Relaxed structures from a DFT study of interstitial F at the coincidence interface of Si-terminated CoSi2(111) with Ta-terminated WC-type TaN(0001)

They can include metastable forms and reference structures, such as a clean host or a free molecule. Learned potentials proposed many of the starting structures, and made any amorphous part.

A periodic cell (Co35FN36Si70Ta48), relaxed in r2SCAN with the first 45 atoms held:
190
Lattice="9.3964 3.255 0 -7.5171 6.51 0 -0.1639 0.9145 26.5371" pbc="T T T"
Si 1.687 0.742 0.128
Si -0.131 4.011 0.103
Si 3.576 4.045 0.129
Si 7.318 3.988 0.099
Si -3.946 4.058 0.101
Si -2.024 7.272 0.135
Si 1.707 7.274 0.096
N 1.868 2.199 21.622
N -0.972 2.737 21.575
N 6.531 3.838 21.599
N 3.727 4.382 21.619
N 0.939 4.903 21.608
N -1.88 5.462 21.583
N -4.708 6.033 21.604
N 5.61 6.568 21.572
N -2.832 8.194 21.626
N 2.803 7.103 21.67
N -0.011 7.632 21.677
N 1.852 9.805 21.669
Ta 0.573 3.221 23.025
Ta 5.259 4.99 23.018
Ta -3.072 6.56 23.031
Ta -2.212 3.837 23.082
Ta 8.086 4.396 23.073
Ta 2.438 5.461 23.113
Ta -0.325 5.97 23.085
Ta -5.94 7.055 23.11
Ta 4.397 7.661 23.074
Ta -1.253 8.77 23.114
Ta 3.425 2.756 23.169
Ta 1.547 8.18 23.328
Si 5.187 3.729 25.204
Si 1.699 3.808 25.207
Si 3.328 7.011 25.234
Si -0.369 7.232 25.238
Si -4.138 7.261 25.209
Si 1.672 10.322 25.232
Si -2.219 3.852 25.54
Co -0.35 2.758 25.626
Co -2.204 6.015 25.647
Co 5.301 6.028 25.629
Co -5.937 5.936 25.697
Co 1.456 6.027 25.702
Co -0.284 9.345 25.703
Co 3.421 2.764 26.134
Si -0.17 1.838 1.572
Si -5.803 5.095 1.582
Si -2.033 5.104 1.578
Si 1.706 5.105 1.585
Si 5.467 5.113 1.572
Si -0.157 8.364 1.586
Si 3.597 1.846 1.789
Co -3.914 4.019 2.341
Co -0.165 4.006 2.344
Co 7.348 4.026 2.341
Co 1.715 7.271 2.347
Co 1.681 0.74 2.376
Co 3.594 4.055 2.378
Co -2.006 7.254 2.384
Si -2.042 2.934 3.147
Si 5.485 2.94 3.149
Si -3.918 6.177 3.148
Si 3.601 6.214 3.144
Si 1.709 2.93 3.153
Si -0.138 6.166 3.151
Si 1.689 9.431 3.153
Si -3.909 4.015 4.659
Si -0.153 4.009 4.663
Si 3.603 4.013 4.681
Si 7.36 4.023 4.66
Si -5.799 7.263 4.678
Si -2.027 7.27 4.687
Si 1.72 7.267 4.666
Co -2.031 2.937 5.444
Co 1.726 2.919 5.439
Co 5.491 2.936 5.435
Co -3.906 6.186 5.433
Co -0.152 6.175 5.441
Co 3.606 6.182 5.427
Co 1.713 9.438 5.44
Si -0.158 1.844 6.204
Si 3.614 1.845 6.205
Si -2.029 5.1 6.225
Si 1.73 5.092 6.193
Si 5.49 5.104 6.21
Si -0.154 8.348 6.208
Si 3.606 8.354 6.166
Si 1.733 2.909 7.727
Si 5.509 2.948 7.718
Si -2.038 2.95 7.74
Si -3.878 6.203 7.718
Si -0.148 6.161 7.734
Si 3.615 6.155 7.716
Si 1.725 9.428 7.73
Co 3.656 8.33 8.45
Co -0.177 1.851 8.523
Co 3.656 1.866 8.52
Co 1.734 5.065 8.493
Co 5.497 5.104 8.531
Co -0.168 8.332 8.515
Co -2.032 5.111 8.557
Si -5.779 7.262 9.134
Si 1.759 7.258 9.175
Si -3.885 4.008 9.316
Si -0.157 4.018 9.318
Si 3.62 4.025 9.298
Si 7.363 3.989 9.286
Si -2.027 7.261 9.334
Si 1.743 5.077 10.74
Si 3.668 8.349 10.695
Si 3.627 1.84 10.767
Si -0.176 1.85 10.775
Si -2.04 5.117 10.817
Si 5.505 5.102 10.785
Si -0.158 8.329 10.758
Co -5.794 7.301 11.362
Co 1.809 7.266 11.434
Co 7.307 3.885 11.676
Co -0.188 4.079 11.728
Co 3.621 4.1 11.73
Co -3.812 3.976 11.801
Co -2.074 7.201 11.92
Si 1.789 2.946 12.135
Si -0.003 6.302 12.055
Si 3.651 6.276 12.145
Si 1.82 9.4 12.13
Si -1.981 2.753 12.199
Si 5.371 2.921 12.151
Si -4.136 6.17 12.241
F 0.21 1.704 13.578
Ta 5.266 4.913 14.159
Ta 3.415 2.771 14.279
Ta 2.479 5.5 14.319
Ta -5.849 6.982 14.278
Ta 4.411 7.631 14.33
Ta 0.628 3.484 14.415
Ta -2.214 3.894 14.397
Ta 7.914 4.31 14.373
Ta -0.369 6.008 14.443
Ta 1.542 8.139 14.355
Ta -1.258 8.663 14.382
Ta -3.072 6.568 14.458
N 1.861 2.22 15.771
N -0.977 2.751 15.813
N 6.517 3.828 15.83
N 3.737 4.384 15.754
N -4.711 6.01 15.823
N 5.608 6.555 15.806
N 2.803 7.088 15.823
N 1.851 9.796 15.78
N 0.928 4.943 15.894
N -1.9 5.474 15.922
N -0.014 7.635 15.884
N -2.834 8.189 15.86
Ta 3.422 2.757 17.248
Ta 5.291 4.926 17.233
Ta -5.978 7.096 17.244
Ta 0.607 3.292 17.272
Ta -2.218 3.832 17.277
Ta 8.119 4.381 17.259
Ta 2.491 5.473 17.27
Ta -0.328 6.015 17.317
Ta -3.159 6.557 17.302
Ta 4.36 7.636 17.261
Ta 1.548 8.184 17.281
Ta -1.278 8.726 17.291
N 1.862 2.206 18.712
N -0.963 2.745 18.716
N 6.551 3.843 18.712
N 3.734 4.381 18.711
N 0.928 4.924 18.731
N -1.896 5.466 18.737
N -4.729 6.012 18.719
N 5.609 6.551 18.707
N 2.796 7.1 18.735
N -2.844 8.19 18.732
N 1.859 9.806 18.725
N -0.013 7.645 18.752
Ta 3.424 2.756 20.183
Ta 0.611 3.291 20.162
Ta -2.214 3.837 20.161
Ta 8.118 4.373 20.171
Ta 5.298 4.924 20.151
Ta 2.489 5.47 20.187
Ta -0.322 6.01 20.193
Ta -3.152 6.558 20.172
Ta -5.975 7.095 20.181
Ta 4.359 7.646 20.174
Ta 1.547 8.181 20.232
Ta -1.272 8.722 20.193

A periodic cell (Co35FN36Si70Ta48), relaxed in r2SCAN with the first 45 atoms held:
190
Lattice="9.3964 3.255 0 -7.5171 6.51 0 -0.1639 0.9145 26.5371" pbc="T T T"
Si 1.687 0.742 0.128
Si -0.131 4.011 0.103
Si 3.576 4.045 0.129
Si 7.318 3.988 0.099
Si -3.946 4.058 0.101
Si -2.024 7.272 0.135
Si 1.707 7.274 0.096
N 1.868 2.199 21.622
N -0.972 2.737 21.575
N 6.531 3.838 21.599
N 3.727 4.382 21.619
N 0.939 4.903 21.608
N -1.88 5.462 21.583
N -4.708 6.033 21.604
N 5.61 6.568 21.572
N -2.832 8.194 21.626
N 2.803 7.103 21.67
N -0.011 7.632 21.677
N 1.852 9.805 21.669
Ta 0.573 3.221 23.025
Ta 5.259 4.99 23.018
Ta -3.072 6.56 23.031
Ta -2.212 3.837 23.082
Ta 8.086 4.396 23.073
Ta 2.438 5.461 23.113
Ta -0.325 5.97 23.085
Ta -5.94 7.055 23.11
Ta 4.397 7.661 23.074
Ta -1.253 8.77 23.114
Ta 3.425 2.756 23.169
Ta 1.547 8.18 23.328
Si 5.187 3.729 25.204
Si 1.699 3.808 25.207
Si 3.328 7.011 25.234
Si -0.369 7.232 25.238
Si -4.138 7.261 25.209
Si 1.672 10.322 25.232
Si -2.219 3.852 25.54
Co -0.35 2.758 25.626
Co -2.204 6.015 25.647
Co 5.301 6.028 25.629
Co -5.937 5.936 25.697
Co 1.456 6.027 25.702
Co -0.284 9.345 25.703
Co 3.421 2.764 26.134
Si -0.193 1.852 1.572
Si -5.827 5.109 1.583
Si -2.058 5.119 1.579
Si 1.683 5.12 1.586
Si 5.443 5.129 1.573
Si -0.181 8.38 1.587
Si 3.565 1.867 1.79
Co -3.943 4.037 2.344
Co -0.193 4.024 2.345
Co 7.321 4.044 2.342
Co 1.687 7.289 2.348
Co 1.653 0.757 2.377
Co 3.567 4.075 2.379
Co -2.036 7.273 2.383
Si -2.075 2.954 3.147
Si 5.452 2.961 3.148
Si 1.676 2.953 3.151
Si -3.951 6.198 3.155
Si -0.171 6.186 3.151
Si 3.567 6.235 3.151
Si 1.658 9.452 3.154
Si 1.662 0.792 4.681
Si -0.216 4.048 4.665
Si -3.973 4.054 4.662
Si 3.54 4.058 4.682
Si 7.301 4.062 4.661
Si -2.09 7.31 4.688
Si 1.659 7.307 4.666
Co -2.1 2.979 5.446
Co 1.663 2.964 5.436
Co 5.425 2.979 5.432
Co -3.969 6.224 5.443
Co -0.217 6.216 5.444
Co 3.537 6.229 5.436
Co 1.654 9.48 5.441
Si -0.225 1.889 6.199
Si 3.546 1.889 6.203
Si -2.096 5.145 6.233
Si 1.66 5.137 6.206
Si 5.415 5.15 6.211
Si -0.222 8.394 6.199
Si 3.54 8.399 6.182
Si -2.149 3.009 7.74
Si 1.633 2.978 7.723
Si 5.404 3.008 7.718
Si -0.237 6.233 7.739
Si 3.507 6.223 7.725
Si -3.965 6.254 7.732
Si 1.636 9.499 7.73
Co -0.282 1.932 8.515
Co 3.542 1.931 8.511
Co 1.632 5.13 8.518
Co 5.373 5.168 8.531
Co -0.261 8.411 8.497
Co 3.554 8.395 8.473
Co -2.107 5.165 8.568
Si -5.883 7.325 9.132
Si 1.653 7.33 9.194
Si -3.976 4.079 9.324
Si -0.244 4.09 9.342
Si 3.505 4.079 9.317
Si 7.248 4.07 9.267
Si -2.128 7.336 9.315
Si -0.284 8.436 10.738
Si 3.569 8.401 10.73
Si -0.285 1.941 10.756
Si 3.48 1.918 10.757
Si -2.102 5.186 10.835
Si 1.626 5.151 10.774
Si 5.347 5.185 10.785
Co -5.955 7.326 11.358
Co 1.677 7.364 11.451
Co 7.138 4.029 11.65
Co -3.889 4.059 11.769
Co 3.448 4.136 11.776
Co -2.173 7.334 11.785
Co -0.238 4.165 11.862
Si 5.254 3.005 12.143
Si -0.159 6.429 12.068
Si 1.545 9.571 12.114
Si -2.053 2.843 12.187
Si 1.648 2.859 12.235
Si -4.161 6.307 12.171
Si 3.55 6.333 12.166
F 3.193 8.662 13.586
Ta 5.376 4.896 14.164
Ta 3.466 2.811 14.287
Ta 8.147 4.351 14.313
Ta 2.471 5.441 14.322
Ta -5.901 7.294 14.255
Ta -1.248 8.678 14.335
Ta 0.542 3.345 14.434
Ta -2.168 3.865 14.427
Ta -3.103 6.549 14.423
Ta 4.551 7.493 14.401
Ta 1.407 8.073 14.354
Ta -0.387 5.956 14.452
N 1.882 2.233 15.802
N 6.571 3.833 15.77
N 3.757 4.381 15.773
N -4.703 6.006 15.8
N 2.814 7.067 15.794
N -2.813 8.184 15.837
N 1.873 9.789 15.765
N -0.958 2.734 15.869
N 0.923 4.918 15.892
N -1.901 5.462 15.922
N 5.652 6.525 15.861
N -0.014 7.623 15.871
Ta 5.317 4.909 17.236
Ta -5.962 7.088 17.238
Ta 3.44 2.755 17.25
Ta 0.62 3.288 17.291
Ta -2.203 3.824 17.3
Ta 8.137 4.367 17.253
Ta 2.5 5.463 17.263
Ta -0.322 6.006 17.315
Ta -3.15 6.554 17.287
Ta 4.368 7.629 17.267
Ta 1.56 8.175 17.271
Ta -1.264 8.72 17.271
N 1.875 2.2 18.716
N -0.952 2.736 18.727
N 6.563 3.833 18.709
N 3.746 4.377 18.71
N 0.936 4.922 18.734
N -1.891 5.463 18.739
N -4.721 6.009 18.714
N 5.618 6.544 18.714
N 2.802 7.094 18.731
N -0.005 7.641 18.744
N -2.833 8.186 18.725
N 1.869 9.796 18.721
Ta 3.43 2.753 20.183
Ta 0.616 3.288 20.167
Ta -2.209 3.835 20.166
Ta 8.123 4.368 20.171
Ta 5.303 4.92 20.151
Ta 2.494 5.468 20.186
Ta -0.318 6.009 20.192
Ta -3.148 6.556 20.168
Ta -5.97 7.092 20.179
Ta 4.363 7.643 20.174
Ta 1.551 8.178 20.229
Ta -1.267 8.719 20.188

A slab (Co35FN36Si70Ta48), relaxed in r2SCAN with the first 45 atoms held:
190
Lattice="9.3964 3.255 0 -7.5171 6.51 0 0 0 37.41" pbc="T T F"
N -0.974 2.744 13.722
N -3.788 3.32 13.722
N 6.529 3.841 13.749
N 0.934 4.908 13.749
N -1.882 5.469 13.722
N -4.71 6.039 13.749
N -0.03 0.044 13.817
N 4.682 1.687 13.768
N 1.865 2.205 13.768
N 3.722 4.386 13.768
N 2.799 7.108 13.817
N -0.016 7.635 13.817
Ta -1.312 1.146 15.223
Ta 0.571 3.227 15.17
Ta -2.215 3.844 15.227
Ta -5.002 4.412 15.223
Ta 5.255 4.995 15.17
Ta -0.329 5.974 15.223
Ta -3.073 6.565 15.17
Ta 1.574 0.55 15.258
Ta 6.261 2.263 15.258
Ta 3.423 2.759 15.314
Ta 2.434 5.465 15.258
Ta 1.544 8.184 15.473
Si -0.207 0.553 17.38
Si 5.188 3.728 17.352
Si 1.702 3.803 17.352
Si 3.328 7.006 17.38
Si -0.368 7.228 17.38
Si -4.138 7.257 17.352
Si -2.215 3.844 17.686
Co -0.345 2.753 17.779
Co 7.234 2.831 17.846
Co -5.937 5.933 17.846
Co -2.204 6.009 17.779
Co 1.456 6.023 17.846
Co 5.302 6.026 17.779
Co 3.423 2.759 18.279
Si 1.526 1.652 18.813
Si -0.294 4.922 18.784
Si 7.155 4.897 18.784
Si -4.108 4.968 18.784
Si 3.413 4.956 18.813
Si -2.187 8.18 18.813
Si 1.544 8.184 18.778
F -1.902 5.476 5.117
Ta 1.547 0.584 6.508
Ta -1.273 1.137 6.506
Ta 6.247 2.243 6.511
Ta 3.429 2.756 6.506
Ta 0.625 3.284 6.508
Ta -2.222 3.808 6.501
Ta 5.302 4.935 6.504
Ta 2.478 5.47 6.508
Ta -0.3 6.027 6.506
Ta -3.183 6.582 6.504
Ta 4.336 7.633 6.51
Ta 1.537 8.183 6.513
N -1.901 5.473 7.949
N -0.023 0.045 7.983
N 4.669 1.676 7.976
N 1.854 2.219 7.981
N -0.967 2.754 7.973
N -3.779 3.297 7.973
N 6.554 3.839 7.981
N 3.735 4.387 7.979
N 0.922 4.936 7.976
N -4.723 6.022 7.976
N 2.799 7.102 7.986
N -0.014 7.641 7.981
Ta 1.542 0.591 9.415
Ta -1.277 1.128 9.412
Ta 6.242 2.212 9.413
Ta 3.421 2.76 9.412
Ta 0.601 3.304 9.405
Ta -2.215 3.844 9.398
Ta -5.032 4.389 9.41
Ta 5.301 4.927 9.407
Ta 2.485 5.475 9.415
Ta -0.334 6.016 9.407
Ta -3.154 6.558 9.402
Ta 1.546 8.184 9.426
N -0.024 0.041 10.879
N 4.677 1.677 10.866
N 1.858 2.215 10.866
N -0.965 2.755 10.857
N -3.783 3.306 10.857
N 6.554 3.84 10.862
N 3.732 4.386 10.866
N 0.919 4.931 10.862
N -1.897 5.473 10.854
N -4.721 6.017 10.862
N 2.794 7.104 10.879
N -0.017 7.642 10.879
Ta 1.541 0.589 12.332
Ta -1.28 1.123 12.321
Ta 6.244 2.214 12.332
Ta 3.423 2.759 12.332
Ta 0.607 3.298 12.305
Ta -2.215 3.844 12.299
Ta -5.038 4.396 12.321
Ta 5.297 4.928 12.305
Ta 2.485 5.475 12.332
Ta -0.326 6.014 12.32
Ta -3.152 6.561 12.304
Ta 1.544 8.184 12.376
Si -0.34 2.747 20.259
Si 7.19 2.761 20.268
Si -5.971 6.004 20.268
Si -2.202 6.013 20.258
Si 1.538 6.016 20.268
Si 5.297 6.021 20.259
Si 3.425 2.756 20.471
Co -4.085 4.93 21.031
Co -0.336 4.918 21.032
Co 7.176 4.931 21.031
Co 1.545 8.181 21.037
Co 1.51 1.651 21.07
Co 3.424 4.967 21.071
Co -2.178 8.161 21.07
Si -0.362 0.574 21.844
Si -2.213 3.84 21.833
Si 1.538 3.843 21.844
Si 5.309 3.846 21.844
Si -4.091 7.088 21.843
Si -0.31 7.077 21.844
Si 3.429 7.125 21.844
Si 1.542 1.666 23.378
Si -4.088 4.926 23.354
Si -0.332 4.921 23.354
Si 3.427 4.929 23.378
Si 7.182 4.925 23.354
Si -2.206 8.176 23.378
Si 1.548 8.179 23.36
Co -0.341 0.581 24.134
Co -2.212 3.837 24.126
Co 1.547 3.837 24.133
Co 5.306 3.837 24.133
Co -4.091 7.092 24.132
Co -0.326 7.086 24.134
Co 3.43 7.101 24.134
Si 7.182 2.747 24.888
Si -0.335 2.752 24.883
Si 3.426 2.751 24.891
Si -5.973 6.011 24.888
Si -2.211 6.004 24.883
Si 1.552 6.006 24.888
Si 5.306 6.008 24.883
Si -0.333 0.576 26.439
Si -2.209 3.832 26.435
Si 1.55 3.832 26.437
Si 5.307 3.831 26.437
Si -4.089 7.089 26.436
Si -0.328 7.085 26.439
Si 3.43 7.09 26.439
Co -0.33 2.746 27.186
Co 3.429 2.746 27.192
Co 7.186 2.743 27.189
Co -5.969 6.004 27.189
Co -2.209 6.002 27.186
Co 1.553 6.001 27.189
Co 5.308 6.001 27.186
Si 1.551 1.661 27.976
Si -4.088 4.916 27.97
Si -0.327 4.915 27.969
Si 3.431 4.913 27.976
Si 7.187 4.913 27.97
Si -2.209 8.169 27.976
Si 1.551 8.17 27.975
Si -0.329 2.745 29.491
Si 3.429 2.746 29.493
Si 7.187 2.745 29.492
Si -5.968 6.002 29.492
Si -2.209 6.002 29.49
Si 1.551 6 29.492
Si 5.307 6 29.491
Co 1.549 1.659 30.263
Co -4.087 4.913 30.256
Co -0.33 4.914 30.255
Co 3.43 4.915 30.263
Co 7.188 4.914 30.255
Co -2.208 8.168 30.263
Co 1.55 8.169 30.261
Si -0.33 0.574 30.914
Si -2.209 3.829 30.909
Si 1.55 3.83 30.914
Si 5.309 3.829 30.915
Si -4.089 7.083 30.914
Si -0.329 7.083 30.914
Si 3.43 7.085 30.914

A slab (Co35FN36Si70Ta48), relaxed in r2SCAN with the first 45 atoms held:
190
Lattice="9.3964 3.255 0 -7.5171 6.51 0 0 0 37.41" pbc="T T F"
N -0.974 2.744 13.722
N -3.788 3.32 13.722
N 6.529 3.841 13.749
N 0.934 4.908 13.749
N -1.882 5.469 13.722
N -4.71 6.039 13.749
N -0.03 0.044 13.817
N 4.682 1.687 13.768
N 1.865 2.205 13.768
N 3.722 4.386 13.768
N 2.799 7.108 13.817
N -0.016 7.635 13.817
Ta -1.312 1.146 15.223
Ta 0.571 3.227 15.17
Ta -2.215 3.844 15.227
Ta -5.002 4.412 15.223
Ta 5.255 4.995 15.17
Ta -0.329 5.974 15.223
Ta -3.073 6.565 15.17
Ta 1.574 0.55 15.258
Ta 6.261 2.263 15.258
Ta 3.423 2.759 15.314
Ta 2.434 5.465 15.258
Ta 1.544 8.184 15.473
Si -0.207 0.553 17.38
Si 5.188 3.728 17.352
Si 1.702 3.803 17.352
Si 3.328 7.006 17.38
Si -0.368 7.228 17.38
Si -4.138 7.257 17.352
Si -2.215 3.844 17.686
Co -0.345 2.753 17.779
Co 7.234 2.831 17.846
Co -5.937 5.933 17.846
Co -2.204 6.009 17.779
Co 1.456 6.023 17.846
Co 5.302 6.026 17.779
Co 3.423 2.759 18.279
Si 1.526 1.652 18.813
Si -0.294 4.922 18.784
Si 7.155 4.897 18.784
Si -4.108 4.968 18.784
Si 3.413 4.956 18.813
Si -2.187 8.18 18.813
Si 1.544 8.184 18.778
F -0.646 4.387 4.952
Ta 1.526 0.6 6.51
Ta 6.236 2.197 6.51
Ta 3.41 2.775 6.507
Ta 0.587 3.318 6.473
Ta -2.194 3.852 6.471
Ta -5.018 4.397 6.508
Ta 8.115 4.355 6.519
Ta 5.322 4.932 6.506
Ta 2.513 5.484 6.521
Ta -0.339 5.994 6.475
Ta -3.179 6.578 6.517
Ta 1.543 8.165 6.514
N -0.023 0.039 7.988
N 4.672 1.679 7.984
N 1.849 2.224 7.969
N -0.963 2.753 7.974
N -3.772 3.306 7.966
N 6.554 3.838 7.984
N 3.74 4.389 7.983
N 0.923 4.932 7.977
N -1.905 5.477 7.973
N -4.726 6.019 7.983
N 2.8 7.103 7.989
N -0.023 7.632 7.974
Ta 1.541 0.589 9.413
Ta -1.275 1.129 9.412
Ta 6.242 2.215 9.413
Ta 3.422 2.761 9.41
Ta 0.604 3.301 9.397
Ta -2.215 3.845 9.393
Ta -5.034 4.389 9.41
Ta 5.303 4.929 9.405
Ta 2.484 5.473 9.415
Ta -0.334 6.015 9.401
Ta -3.155 6.558 9.408
Ta 1.544 8.183 9.424
N -0.023 0.04 10.882
N 4.677 1.68 10.868
N 1.858 2.215 10.865
N -0.964 2.755 10.855
N -3.782 3.307 10.856
N 6.553 3.841 10.864
N 3.733 4.386 10.868
N 0.919 4.93 10.859
N -1.896 5.472 10.854
N -4.723 6.017 10.864
N 2.794 7.104 10.882
N -0.017 7.641 10.879
Ta 1.541 0.589 12.331
Ta -1.28 1.123 12.321
Ta 6.244 2.214 12.331
Ta 3.423 2.759 12.331
Ta 0.607 3.298 12.302
Ta -2.214 3.844 12.297
Ta -5.038 4.396 12.321
Ta 5.297 4.929 12.305
Ta 2.485 5.475 12.332
Ta -0.325 6.014 12.319
Ta -3.152 6.562 12.304
Ta 1.544 8.184 12.376
Si -0.34 2.751 20.259
Si 7.189 2.765 20.268
Si -5.972 6.008 20.268
Si -2.203 6.017 20.259
Si 1.537 6.02 20.268
Si 5.296 6.026 20.26
Si 3.423 2.762 20.471
Co -4.086 4.935 21.032
Co -0.337 4.923 21.032
Co 7.174 4.937 21.031
Co 1.544 8.186 21.037
Co 1.508 1.656 21.071
Co 3.422 4.972 21.071
Co -2.179 8.167 21.07
Si -0.364 0.58 21.844
Si -2.215 3.846 21.833
Si 1.536 3.849 21.844
Si 5.308 3.851 21.844
Si -4.093 7.094 21.844
Si -0.312 7.083 21.844
Si 3.428 7.131 21.845
Si 1.54 1.675 23.378
Si -4.091 4.935 23.354
Si -0.334 4.931 23.354
Si 3.424 4.939 23.379
Si 7.18 4.935 23.354
Si -2.209 8.185 23.378
Si 1.545 8.189 23.36
Co -0.344 0.591 24.135
Co -2.215 3.848 24.127
Co 1.544 3.848 24.134
Co 5.304 3.847 24.134
Co -4.094 7.102 24.133
Co -0.329 7.096 24.134
Co 3.427 7.111 24.135
Si -0.338 2.762 24.883
Si 3.423 2.762 24.892
Si 7.179 2.758 24.889
Si -5.976 6.021 24.889
Si -2.214 6.015 24.883
Si 1.549 6.017 24.889
Si 5.303 6.019 24.884
Si -0.337 0.59 26.44
Si -2.213 3.846 26.436
Si 1.546 3.846 26.438
Si 5.303 3.845 26.438
Si -4.093 7.102 26.437
Si -0.332 7.098 26.439
Si 3.426 7.104 26.44
Co -0.334 2.76 27.187
Co 3.425 2.76 27.193
Co 7.182 2.757 27.19
Co -5.974 6.018 27.19
Co -2.213 6.015 27.187
Co 1.549 6.015 27.19
Co 5.304 6.015 27.187
Si 1.547 1.675 27.976
Si -4.092 4.93 27.97
Si -0.331 4.929 27.97
Si 3.427 4.928 27.977
Si 7.183 4.927 27.97
Si -2.214 8.183 27.977
Si 1.546 8.184 27.976
Si -0.333 2.76 29.491
Si 3.424 2.761 29.494
Si 7.182 2.76 29.493
Si -5.972 6.017 29.493
Si -2.214 6.017 29.491
Si 1.546 6.016 29.493
Si 5.303 6.015 29.491
Co 1.545 1.675 30.264
Co -4.092 4.929 30.256
Co -0.334 4.929 30.256
Co 3.425 4.93 30.264
Co 7.184 4.929 30.256
Co -2.213 8.183 30.264
Co 1.546 8.184 30.262
Si -0.335 0.589 30.915
Si -2.213 3.844 30.91
Si 1.545 3.845 30.915
Si 5.304 3.844 30.915
Si -4.093 7.098 30.915
Si -0.333 7.098 30.914
Si 3.425 7.101 30.915

A slab (Co35FN36Si70Ta48), relaxed in r2SCAN with the first 45 atoms held:
190
Lattice="9.3964 3.255 0 -7.5171 6.51 0 0 0 37.41" pbc="T T F"
N -0.974 2.744 13.722
N -3.788 3.32 13.722
N 6.529 3.841 13.749
N 0.934 4.908 13.749
N -1.882 5.469 13.722
N -4.71 6.039 13.749
N -0.03 0.044 13.817
N 4.682 1.687 13.768
N 1.865 2.205 13.768
N 3.722 4.386 13.768
N 2.799 7.108 13.817
N -0.016 7.635 13.817
Ta -1.312 1.146 15.223
Ta 0.571 3.227 15.17
Ta -2.215 3.844 15.227
Ta -5.002 4.412 15.223
Ta 5.255 4.995 15.17
Ta -0.329 5.974 15.223
Ta -3.073 6.565 15.17
Ta 1.574 0.55 15.258
Ta 6.261 2.263 15.258
Ta 3.423 2.759 15.314
Ta 2.434 5.465 15.258
Ta 1.544 8.184 15.473
Si -0.207 0.553 17.38
Si 5.188 3.728 17.352
Si 1.702 3.803 17.352
Si 3.328 7.006 17.38
Si -0.368 7.228 17.38
Si -4.138 7.257 17.352
Si -2.215 3.844 17.686
Co -0.345 2.753 17.779
Co 7.234 2.831 17.846
Co -5.937 5.933 17.846
Co -2.204 6.009 17.779
Co 1.456 6.023 17.846
Co 5.302 6.026 17.779
Co 3.423 2.759 18.279
Si 1.526 1.652 18.813
Si -0.294 4.922 18.784
Si 7.155 4.897 18.784
Si -4.108 4.968 18.784
Si 3.413 4.956 18.813
Si -2.187 8.18 18.813
Si 1.544 8.184 18.778
F -2.527 2.213 4.952
Ta 1.53 0.605 6.51
Ta -1.292 1.147 6.476
Ta 6.237 2.186 6.522
Ta 3.443 2.763 6.508
Ta 0.634 3.313 6.518
Ta -2.22 3.822 6.471
Ta -5.059 4.408 6.52
Ta 5.324 4.937 6.474
Ta 2.501 5.482 6.51
Ta -0.335 5.996 6.509
Ta -3.162 6.538 6.507
Ta 1.527 8.195 6.515
N -0.031 0.053 7.974
N 4.676 1.67 7.985
N 1.863 2.219 7.984
N -0.957 2.76 7.974
N -3.786 3.306 7.974
N 6.554 3.838 7.978
N 3.746 4.391 7.97
N 0.924 4.932 7.985
N -1.903 5.462 7.967
N -4.726 6.019 7.985
N 2.79 7.105 7.989
N -0.022 7.638 7.989
Ta 1.542 0.591 9.414
Ta -1.275 1.13 9.402
Ta 6.243 2.216 9.416
Ta 3.425 2.76 9.411
Ta 0.606 3.301 9.409
Ta -2.215 3.844 9.393
Ta -5.036 4.389 9.413
Ta 5.302 4.93 9.398
Ta 2.485 5.475 9.414
Ta -0.333 6.014 9.411
Ta -3.155 6.556 9.406
Ta 1.542 8.185 9.425
N -0.025 0.043 10.88
N 4.677 1.678 10.868
N 1.861 2.213 10.868
N -0.965 2.755 10.855
N -3.783 3.305 10.855
N 6.554 3.843 10.86
N 3.734 4.387 10.866
N 0.921 4.931 10.864
N -1.897 5.47 10.857
N -4.723 6.018 10.864
N 2.791 7.104 10.882
N -0.016 7.642 10.882
Ta 1.541 0.589 12.332
Ta -1.28 1.123 12.319
Ta 6.244 2.214 12.332
Ta 3.423 2.76 12.332
Ta 0.607 3.297 12.305
Ta -2.215 3.844 12.297
Ta -5.038 4.396 12.321
Ta 5.297 4.929 12.303
Ta 2.485 5.475 12.332
Ta -0.325 6.014 12.321
Ta -3.152 6.561 12.305
Ta 1.544 8.185 12.376
Si -0.339 2.747 20.259
Si 7.19 2.761 20.268
Si -5.971 6.004 20.268
Si -2.202 6.013 20.258
Si 1.538 6.015 20.268
Si 5.297 6.021 20.259
Si 3.425 2.756 20.471
Co -4.085 4.93 21.032
Co -0.335 4.918 21.032
Co 7.176 4.931 21.032
Co 1.545 8.181 21.037
Co 1.51 1.651 21.07
Co 3.424 4.967 21.071
Co -2.178 8.161 21.07
Si -0.362 0.574 21.844
Si -2.213 3.84 21.833
Si 1.538 3.843 21.844
Si 5.31 3.846 21.844
Si -4.091 7.088 21.844
Si -0.31 7.077 21.844
Si 3.429 7.125 21.844
Si 1.543 1.666 23.378
Si -4.088 4.926 23.354
Si -0.331 4.921 23.354
Si 3.427 4.93 23.379
Si 7.182 4.925 23.354
Si -2.206 8.176 23.378
Si 1.548 8.179 23.36
Co -0.341 0.581 24.134
Co -2.212 3.838 24.127
Co 1.547 3.838 24.134
Co 5.307 3.837 24.134
Co -4.09 7.092 24.133
Co -0.326 7.086 24.134
Co 3.43 7.101 24.134
Si 7.182 2.747 24.888
Si -0.335 2.752 24.883
Si 3.426 2.751 24.892
Si -5.973 6.011 24.888
Si -2.211 6.005 24.883
Si 1.552 6.006 24.888
Si 5.306 6.008 24.883
Si -0.333 0.577 26.439
Si -2.209 3.833 26.435
Si 1.55 3.833 26.437
Si 5.307 3.832 26.437
Si -4.089 7.089 26.437
Si -0.328 7.085 26.439
Si 3.43 7.091 26.439
Co -0.33 2.747 27.187
Co 3.429 2.747 27.193
Co 7.186 2.744 27.19
Co -5.969 6.005 27.19
Co -2.209 6.002 27.186
Co 1.553 6.002 27.19
Co 5.308 6.002 27.187
Si 1.551 1.662 27.976
Si -4.088 4.917 27.97
Si -0.327 4.915 27.97
Si 3.431 4.914 27.977
Si 7.187 4.914 27.97
Si -2.209 8.17 27.976
Si 1.551 8.17 27.975
Si -0.329 2.746 29.491
Si 3.429 2.746 29.493
Si 7.187 2.745 29.493
Si -5.968 6.002 29.493
Si -2.209 6.002 29.491
Si 1.551 6.001 29.493
Si 5.307 6 29.491
Co 1.549 1.66 30.263
Co -4.087 4.914 30.256
Co -0.329 4.914 30.255
Co 3.43 4.915 30.264
Co 7.188 4.915 30.256
Co -2.208 8.168 30.263
Co 1.55 8.169 30.261
Si -0.33 0.574 30.915
Si -2.209 3.829 30.909
Si 1.55 3.83 30.915
Si 5.309 3.829 30.915
Si -4.089 7.084 30.915
Si -0.329 7.083 30.914
Si 3.43 7.086 30.915
